Relaxed structures: Fm-3m Al(110) on C2 BaTi2O5(10-1)

6 cells of Al(110) on 1 of BaTi2O5(10-1), with [001] along [010]; the film is strained by +3.0% and −1.5% in the plane and −0.1% along its normal. The learned potential PET-MAD placed the film on the substrate, for up to three pairs of terminations. DFT then relaxed up to 6 Å on each side of the interface, with the rest of the substrate held and the rest of the film rigid, and the same atoms of each slab alone.

The interface (Al54Ba15O75Ti30), relaxed in r2SCAN+rVV10:
174
Lattice="3.9172 0 0 0 17.3775 0 0 0 50.4" pbc="T T F"
O 0.073 0.146 7.626
O 2.093 15.557 8.445
O 1.999 10.411 8.547
Ti 3.818 15.978 8.802
Ti 0.028 1.39 8.872
O 1.991 1.862 8.903
O 1.991 7.493 9.099
Ba 1.997 12.821 9.109
Ti 1.998 9.161 9.711
O 3.871 0.004 10.074
O 0.033 3.143 10.052
O 0.096 14.669 10.182
Ba 0.021 6.356 10.269
O 0.037 9.169 10.34
Ti 1.982 3.021 10.551
O 0.049 11.978 10.565
O 2.007 4.58 11.587
O 1.998 10.141 11.709
Ti 0.074 10.519 11.685
Ba 1.938 16.492 11.717
O 1.97 1.849 11.797
O 2.047 13.602 11.828
Ti 3.847 13.428 11.877
O 1.989 7.333 11.981
O 0.035 11.919 13.103
O 0.065 5.65 13.192
Ti 1.854 5.734 13.178
O 0.014 0.026 13.282
Ti 2.014 8.616 13.265
O 0.042 9.119 13.273
O 0.069 14.714 13.358
Ba 3.914 2.747 13.461
O 1.989 7.284 14.47
Ti 0.032 16.192 14.503
O 1.993 10.225 14.632
O 2.002 4.535 14.75
Ba 1.969 13.223 14.75
O 1.993 16.222 14.867
O 1.989 1.785 15.03
Ti 0.032 10.255 14.996
Ba 0.003 6.37 16.081
O 0.051 11.76 16.118
Ti 2.005 0.435 16.225
O 0.022 9.047 16.234
O 0.038 17.337 16.211
Ti 1.871 3.337 16.271
O 0.059 3.386 16.306
O 0.028 14.571 16.356
O 1.987 1.675 17.596
O 2.018 12.861 17.646
O 1.981 7.199 17.718
Ti 3.829 12.91 17.681
Ti 0.046 15.811 17.727
O 1.997 16.287 17.741
O 2.009 4.486 17.834
Ba 1.961 9.876 17.871
O 0.03 14.461 18.922
Ti 1.99 5.991 18.956
O 0.035 0.025 19.085
Ba 0.01 3.023 19.202
O 0.044 11.712 19.202
O 0.035 6.021 19.32
Ti 1.99 0.055 19.449
O 0.03 8.962 19.483
Ba 1.961 13.547 20.534
O 2.009 1.56 20.571
O 1.997 7.136 20.664
Ti 0.046 7.613 20.678
Ti 3.829 10.514 20.724
O 1.981 16.224 20.687
O 1.987 4.371 20.809
O 2.018 10.563 20.758
O 0.028 8.853 22.049
O 0.059 2.66 22.099
Ti 1.871 2.709 22.134
Ti 2.005 5.611 22.18
O 0.038 6.087 22.194
O 0.022 14.377 22.171
O 0.051 11.664 22.287
Ba 0.003 17.053 22.324
O 1.989 4.261 23.375
Ti 0.032 13.168 23.409
O 1.993 7.202 23.538
O 2.002 1.512 23.655
Ba 1.969 10.2 23.655
O 1.993 13.199 23.773
Ti 0.032 7.232 23.902
O 1.989 16.139 23.935
Ba 0.006 3.324 24.945
O 0.037 8.732 24.991
O 0.034 14.326 25.105
Ti 1.996 14.777 25.129
Ti 1.894 0.304 25.198
O 0.057 0.387 25.238
O 0.032 6.035 25.164
O 0.034 11.556 25.254
Ti 0.052 10.04 26.406
O 2.005 9.835 26.477
O 1.983 16.064 26.496
O 1.983 4.18 26.664
Ba 1.996 6.874 26.699
Ti 0.03 12.944 26.675
O 1.989 13.322 26.739
O 1.988 1.444 26.848
O 0.057 11.457 27.773
Ti 1.991 3.01 27.915
Ba 0.007 17.241 28.039
O 0.065 8.709 28.148
O 0.019 14.386 28.078
O 0.018 2.827 28.383
O 0.02 5.946 28.521
Ti 1.976 14.313 28.518
Ba 2.032 10.505 29.039
Ti 0.065 7.505 29.514
O 1.96 15.882 29.54
Ti 0.038 4.394 29.575
O 1.993 4.122 29.667
O 2.043 7.708 29.836
O 1.953 13.09 29.819
O 0.819 5.868 31.222
Al 1.897 16.022 31.344
Al 1.862 1.413 31.642
Al 1.862 4.263 31.567
Al 1.861 13.111 31.613
Al 1.83 7.486 31.654
Al 1.813 10.314 32.123
Al 3.828 0.009 32.921
Al 3.825 2.922 32.854
Al 3.789 5.846 32.884
Al 3.824 14.621 32.858
Al 3.781 8.744 33.023
Al 3.788 11.799 33.103
Al 1.844 1.506 34.397
Al 1.81 4.394 34.356
Al 1.796 7.27 34.413
Al 1.844 16.012 34.397
Al 1.832 13.213 34.469
Al 1.818 10.235 34.631
Al 3.801 0.089 35.816
Al 3.789 2.95 35.798
Al 3.76 5.841 35.807
Al 3.774 8.734 35.857
Al 3.79 11.726 35.888
Al 3.793 14.602 35.858
Al 1.829 1.534 37.275
Al 1.829 4.43 37.275
Al 1.829 7.326 37.275
Al 1.829 10.222 37.275
Al 1.829 13.118 37.275
Al 1.829 16.015 37.275
Al 3.787 0.082 38.702
Al 3.787 2.978 38.702
Al 3.787 5.874 38.702
Al 3.787 8.77 38.702
Al 3.787 11.667 38.702
Al 3.787 14.563 38.702
Al 1.829 1.528 40.074
Al 1.829 4.424 40.074
Al 1.829 7.32 40.074
Al 1.829 10.216 40.074
Al 1.829 13.112 40.074
Al 1.829 16.009 40.074
Al 3.787 0.075 41.536
Al 3.787 2.971 41.536
Al 3.787 5.868 41.536
Al 3.787 8.764 41.536
Al 3.787 11.66 41.536
Al 3.787 14.556 41.536
Al 1.828 1.522 42.845
Al 1.828 4.418 42.845
Al 1.828 7.314 42.845
Al 1.828 10.21 42.845
Al 1.828 13.107 42.845
Al 1.828 16.003 42.845

The strained slab of Fm-3m Al(110) alone (Al54), relaxed in r2SCAN+rVV10:
54
Lattice="3.9172 0 0 0 17.3775 0 0 0 25.6" pbc="T T F"
Al 1.887 1.545 7.186
Al 1.887 4.441 7.186
Al 1.887 7.337 7.186
Al 1.887 10.233 7.186
Al 1.887 13.13 7.186
Al 1.887 16.026 7.186
Al 3.845 0.096 8.508
Al 3.845 2.993 8.508
Al 3.845 5.889 8.508
Al 3.845 8.785 8.508
Al 3.845 11.681 8.508
Al 3.845 14.578 8.508
Al 1.887 1.546 9.958
Al 1.887 4.442 9.958
Al 1.887 7.338 9.958
Al 1.887 10.235 9.958
Al 1.887 13.131 9.958
Al 1.887 16.027 9.958
Al 3.846 0.099 11.359
Al 3.846 2.995 11.359
Al 3.846 5.891 11.359
Al 3.846 8.787 11.359
Al 3.846 11.684 11.359
Al 3.846 14.58 11.359
Al 1.888 1.548 12.796
Al 1.888 4.445 12.796
Al 1.888 7.341 12.796
Al 1.888 10.237 12.796
Al 1.888 13.133 12.796
Al 1.888 16.03 12.796
Al 3.845 0.097 14.223
Al 3.845 2.993 14.223
Al 3.845 5.889 14.223
Al 3.845 8.785 14.223
Al 3.845 11.682 14.223
Al 3.845 14.578 14.223
Al 1.887 1.542 15.595
Al 1.887 4.439 15.595
Al 1.887 7.335 15.595
Al 1.887 10.231 15.595
Al 1.887 13.127 15.595
Al 1.887 16.024 15.595
Al 3.845 0.09 17.057
Al 3.845 2.986 17.057
Al 3.845 5.883 17.057
Al 3.845 8.779 17.057
Al 3.845 11.675 17.057
Al 3.845 14.571 17.057
Al 1.886 1.536 18.366
Al 1.886 4.433 18.366
Al 1.886 7.329 18.366
Al 1.886 10.225 18.366
Al 1.886 13.121 18.366
Al 1.886 16.018 18.366

The interface (Al54Ba15O75Ti30), relaxed in r2SCAN+rVV10:
174
Lattice="3.9172 0 0 0 17.3775 0 0 0 50.4" pbc="T T F"
O 0.098 6.058 7.48
O 0.053 0.104 7.753
Ti 1.947 6.056 7.919
O 2.076 15.549 8.613
O 1.993 10.419 8.777
Ti 3.826 16.033 8.896
Ti 0.029 1.427 9.013
O 1.986 1.82 8.995
O 1.99 4.814 9.125
O 1.995 7.51 9.053
Ba 1.979 12.902 9.318
Ti 1.995 9.185 9.913
O 3.883 0.011 10.191
O 0.028 3.038 10.216
O 0.077 14.66 10.388
O 0.035 9.151 10.469
Ti 1.986 3.111 10.583
Ba 0.007 6.177 10.6
O 0.035 11.989 10.72
O 1.975 1.896 11.84
O 1.995 10.161 11.822
Ba 1.947 16.588 11.826
O 2.011 4.546 11.865
Ti 0.054 10.58 11.883
Ti 3.84 13.51 11.992
O 2.032 13.584 11.992
O 1.985 7.373 12.099
O 0.059 5.683 13.331
O 0.028 11.876 13.28
O 0.022 0.022 13.402
Ti 1.871 5.732 13.365
Ti 2.005 8.634 13.411
O 0.038 9.11 13.425
O 0.051 14.687 13.518
Ba 0.003 2.699 13.555
O 1.989 7.284 14.607
Ti 0.032 16.192 14.64
O 1.993 10.225 14.769
O 2.002 4.535 14.887
Ba 1.969 13.223 14.887
O 1.993 16.222 15.004
Ti 0.032 10.255 15.133
O 1.989 1.785 15.167
Ba 0.003 6.37 16.218
O 0.051 11.76 16.255
O 0.038 17.337 16.348
Ti 2.005 0.435 16.362
Ti 1.871 3.337 16.408
O 0.059 3.386 16.443
O 0.022 9.047 16.371
O 0.028 14.571 16.493
O 1.987 1.675 17.733
O 2.018 12.861 17.783
Ti 3.829 12.91 17.818
O 1.981 7.199 17.855
Ti 0.046 15.811 17.864
O 1.997 16.287 17.878
O 2.009 4.486 17.971
Ba 1.961 9.876 18.008
Ti 1.99 5.991 19.093
O 0.03 14.461 19.059
O 0.035 0.025 19.222
Ba 0.01 3.023 19.339
O 0.044 11.712 19.339
O 0.035 6.021 19.457
Ti 1.99 0.055 19.586
O 0.03 8.962 19.619
O 2.009 1.56 20.708
Ba 1.961 13.547 20.671
O 1.997 7.136 20.801
Ti 0.046 7.613 20.815
O 1.981 16.224 20.823
O 1.987 4.371 20.946
Ti 3.829 10.514 20.861
O 2.018 10.563 20.895
O 0.059 2.66 22.236
O 0.028 8.853 22.186
Ti 1.871 2.709 22.271
Ti 2.005 5.611 22.317
O 0.038 6.087 22.331
O 0.022 14.377 22.308
O 0.051 11.664 22.423
Ba 0.003 17.053 22.461
O 1.989 4.261 23.512
Ti 0.032 13.168 23.546
O 1.993 7.202 23.675
O 2.002 1.512 23.792
Ba 1.969 10.2 23.792
O 1.993 13.199 23.91
Ti 0.032 7.232 24.039
O 1.989 16.139 24.072
O 0.033 8.804 24.981
Ba 0.005 3.386 25.096
Ti 1.884 0.306 25.344
O 0.027 6.087 25.349
O 0.03 11.64 25.305
O 0.035 14.341 25.276
Ti 2.001 14.781 25.258
O 0.067 0.4 25.393
O 1.992 9.896 26.492
Ti 3.895 9.834 26.553
O 1.987 16.047 26.62
Ti 0.034 12.762 26.727
O 1.977 4.079 26.842
O 1.993 13.257 26.852
O 1.999 1.337 27.074
Ba 1.978 6.786 27.121
O 0.025 8.684 27.932
O 0.023 11.384 27.892
Ti 1.984 2.9 28.087
Ba 0.016 17.049 28.197
O 0.038 14.188 28.279
O 0.025 2.827 28.552
O 0.022 5.813 28.724
Ti 1.965 14.054 28.724
Ba 1.968 10.17 29.096
Ti 0.023 4.46 29.727
O 1.99 15.6 29.732
O 1.982 3.951 29.896
O 1.979 12.759 29.952
Al 1.98 15.652 31.544
Al 1.979 3.86 31.749
Al 1.978 12.666 31.746
Al 1.978 1.051 31.822
Al 1.977 6.922 31.781
Al 1.977 9.705 32.196
Al 0.019 5.365 32.928
Al 0.019 14.171 32.976
Al 0.019 2.462 33.102
Al 0.019 16.956 33.071
Al 0.018 11.282 33.157
Al 0.018 8.225 33.26
Al 1.976 3.955 34.538
Al 1.976 15.544 34.522
Al 1.977 1.041 34.566
Al 1.976 6.774 34.563
Al 1.976 12.703 34.561
Al 1.976 9.764 34.739
Al 0.017 5.385 35.948
Al 0.017 2.482 35.968
Al 0.017 8.255 36.01
Al 0.017 11.248 35.997
Al 0.017 14.114 35.961
Al 0.017 16.983 35.958
Al 1.976 1.059 37.408
Al 1.976 3.955 37.408
Al 1.976 6.852 37.408
Al 1.976 9.748 37.408
Al 1.976 12.644 37.408
Al 1.976 15.54 37.408
Al 0.016 2.503 38.835
Al 0.016 5.4 38.835
Al 0.016 8.296 38.835
Al 0.016 11.192 38.835
Al 0.016 14.088 38.835
Al 0.016 16.985 38.835
Al 1.975 1.053 40.207
Al 1.975 3.949 40.207
Al 1.975 6.845 40.207
Al 1.975 9.742 40.207
Al 1.975 12.638 40.207
Al 1.975 15.534 40.207
Al 0.016 2.497 41.669
Al 0.016 5.393 41.669
Al 0.016 8.29 41.669
Al 0.016 11.186 41.669
Al 0.016 14.082 41.669
Al 0.016 16.978 41.669
Al 1.974 1.047 42.978
Al 1.974 3.943 42.978
Al 1.974 6.84 42.978
Al 1.974 9.736 42.978
Al 1.974 12.632 42.978
Al 1.974 15.528 42.978

The interface (Al54Ba15O75Ti30), relaxed in r2SCAN+rVV10:
174
Lattice="3.9172 0 0 0 17.3775 0 0 0 50.4" pbc="T T F"
O 0.03 3.427 7.639
O 0.038 12.363 7.603
Ti 1.995 12.001 7.852
O 0.03 0.455 8.133
Ba 0.008 5.756 8.289
O 1.989 10.566 8.685
Ti 0.034 2.125 8.768
O 1.995 13.441 9.044
Ba 1.982 16.753 9.306
O 1.991 2.061 9.376
O 1.995 7.57 9.545
Ti 0.035 13.365 9.568
O 1.985 4.86 9.66
Ba 0.012 9.345 10.495
O 0.053 14.831 10.565
O 0.027 12.117 10.721
O 0.035 2.97 10.794
Ti 2.007 3.447 10.822
Ti 1.905 6.406 10.934
O 0.028 0.16 11.044
O 0.045 6.39 11.003
O 1.984 10.168 12.237
O 2.028 15.816 12.218
Ti 0.055 1.494 12.303
O 1.996 1.895 12.334
O 1.99 4.621 12.254
Ti 3.81 16.001 12.27
O 2 7.479 12.542
Ba 1.963 12.906 12.539
O 0.03 0.107 13.514
Ti 1.99 9.014 13.547
O 0.035 3.047 13.676
Ba 0.01 6.046 13.793
O 0.044 14.735 13.793
O 0.035 9.044 13.911
Ti 1.99 3.078 14.04
O 0.03 11.985 14.074
Ba 1.961 16.57 15.125
O 2.009 4.583 15.162
O 1.981 1.869 15.278
O 1.997 10.159 15.255
Ti 0.046 10.636 15.269
Ti 3.829 13.537 15.315
O 2.018 13.586 15.35
O 1.987 7.394 15.4
O 0.028 11.876 16.64
O 0.059 5.683 16.69
Ti 1.871 5.732 16.725
O 0.022 0.022 16.762
Ti 2.005 8.634 16.771
O 0.038 9.11 16.785
Ba 0.003 2.699 16.915
O 0.051 14.687 16.878
O 1.989 7.284 17.966
Ti 0.032 16.192 18
O 1.993 10.225 18.129
O 2.002 4.535 18.246
Ba 1.969 13.223 18.246
O 1.993 16.222 18.364
O 1.989 1.785 18.526
Ti 0.032 10.255 18.493
Ba 0.003 6.37 19.578
O 0.051 11.76 19.615
Ti 2.005 0.435 19.722
O 0.022 9.047 19.73
O 0.038 17.337 19.708
Ti 1.871 3.337 19.768
O 0.059 3.386 19.802
O 0.028 14.571 19.853
O 1.987 1.675 21.093
O 2.018 12.861 21.143
O 1.981 7.199 21.215
Ti 3.829 12.91 21.178
Ti 0.046 15.811 21.224
O 1.997 16.287 21.238
O 2.009 4.486 21.33
Ba 1.961 9.876 21.367
O 0.03 14.461 22.419
Ti 1.99 5.991 22.453
O 0.035 0.025 22.581
Ba 0.01 3.023 22.699
O 0.044 11.712 22.699
O 0.035 6.021 22.817
Ti 1.99 0.055 22.946
O 0.03 8.962 22.979
Ba 1.961 13.547 24.031
O 2.009 1.56 24.068
O 1.997 7.136 24.161
Ti 0.046 7.613 24.174
O 2.017 10.545 24.239
Ti 3.829 10.514 24.221
O 1.981 16.224 24.183
O 1.988 4.358 24.375
O 0.028 8.879 25.5
O 0.071 2.648 25.623
Ti 1.868 2.752 25.612
O 0.048 11.692 25.731
O 0.019 14.352 25.728
Ti 2.007 5.653 25.75
O 0.037 6.098 25.778
Ba 3.916 17.044 25.796
O 1.989 4.263 26.915
Ba 1.972 10.071 26.926
Ti 0.034 13.148 26.984
O 1.993 7.14 27.108
O 2.018 1.587 27.241
O 1.988 13.206 27.363
O 1.973 16.193 27.437
Ti 0.035 7.089 27.626
Ba 0.004 3.328 28.443
O 0.027 8.783 28.517
O 0.023 11.474 28.46
Ti 2.038 14.773 28.55
O 0.022 14.416 28.567
Ti 1.836 0.315 28.674
O 0.078 0.544 28.801
O 0.033 5.891 28.79
Ti 0.022 10.22 29.621
O 1.999 16.088 29.936
O 1.982 10.183 30.03
Al 1.989 1.637 31.535
Al 1.985 4.476 31.711
Al 1.985 7.227 31.708
Al 1.986 13.116 31.736
Al 1.988 15.96 31.672
Al 1.983 10.149 31.809
Al 0.029 0.101 32.937
Al 0.028 2.998 32.974
Al 0.026 8.69 32.972
Al 0.026 11.66 32.966
Al 0.028 14.55 33.02
Al 0.027 5.857 33.053
Al 1.987 1.532 34.387
Al 1.986 4.412 34.475
Al 1.985 7.301 34.477
Al 1.985 10.192 34.48
Al 1.984 13.104 34.459
Al 1.987 16.012 34.457
Al 0.028 0.084 35.815
Al 0.028 2.939 35.822
Al 0.027 8.749 35.846
Al 0.027 11.664 35.832
Al 0.027 14.552 35.847
Al 0.027 5.85 35.859
Al 1.986 1.509 37.264
Al 1.986 4.405 37.264
Al 1.986 7.301 37.264
Al 1.986 10.198 37.264
Al 1.986 13.094 37.264
Al 1.986 15.99 37.264
Al 0.025 0.057 38.691
Al 0.025 2.953 38.691
Al 0.025 5.85 38.691
Al 0.025 8.746 38.691
Al 0.025 11.642 38.691
Al 0.025 14.538 38.691
Al 1.985 1.503 40.063
Al 1.985 4.399 40.063
Al 1.985 7.295 40.063
Al 1.985 10.192 40.063
Al 1.985 13.088 40.063
Al 1.985 15.984 40.063
Al 0.026 0.051 41.525
Al 0.026 2.947 41.525
Al 0.026 5.843 41.525
Al 0.026 8.739 41.525
Al 0.026 11.636 41.525
Al 0.026 14.532 41.525
Al 1.984 1.497 42.834
Al 1.984 4.393 42.834
Al 1.984 7.289 42.834
Al 1.984 10.186 42.834
Al 1.984 13.082 42.834
Al 1.984 15.978 42.834
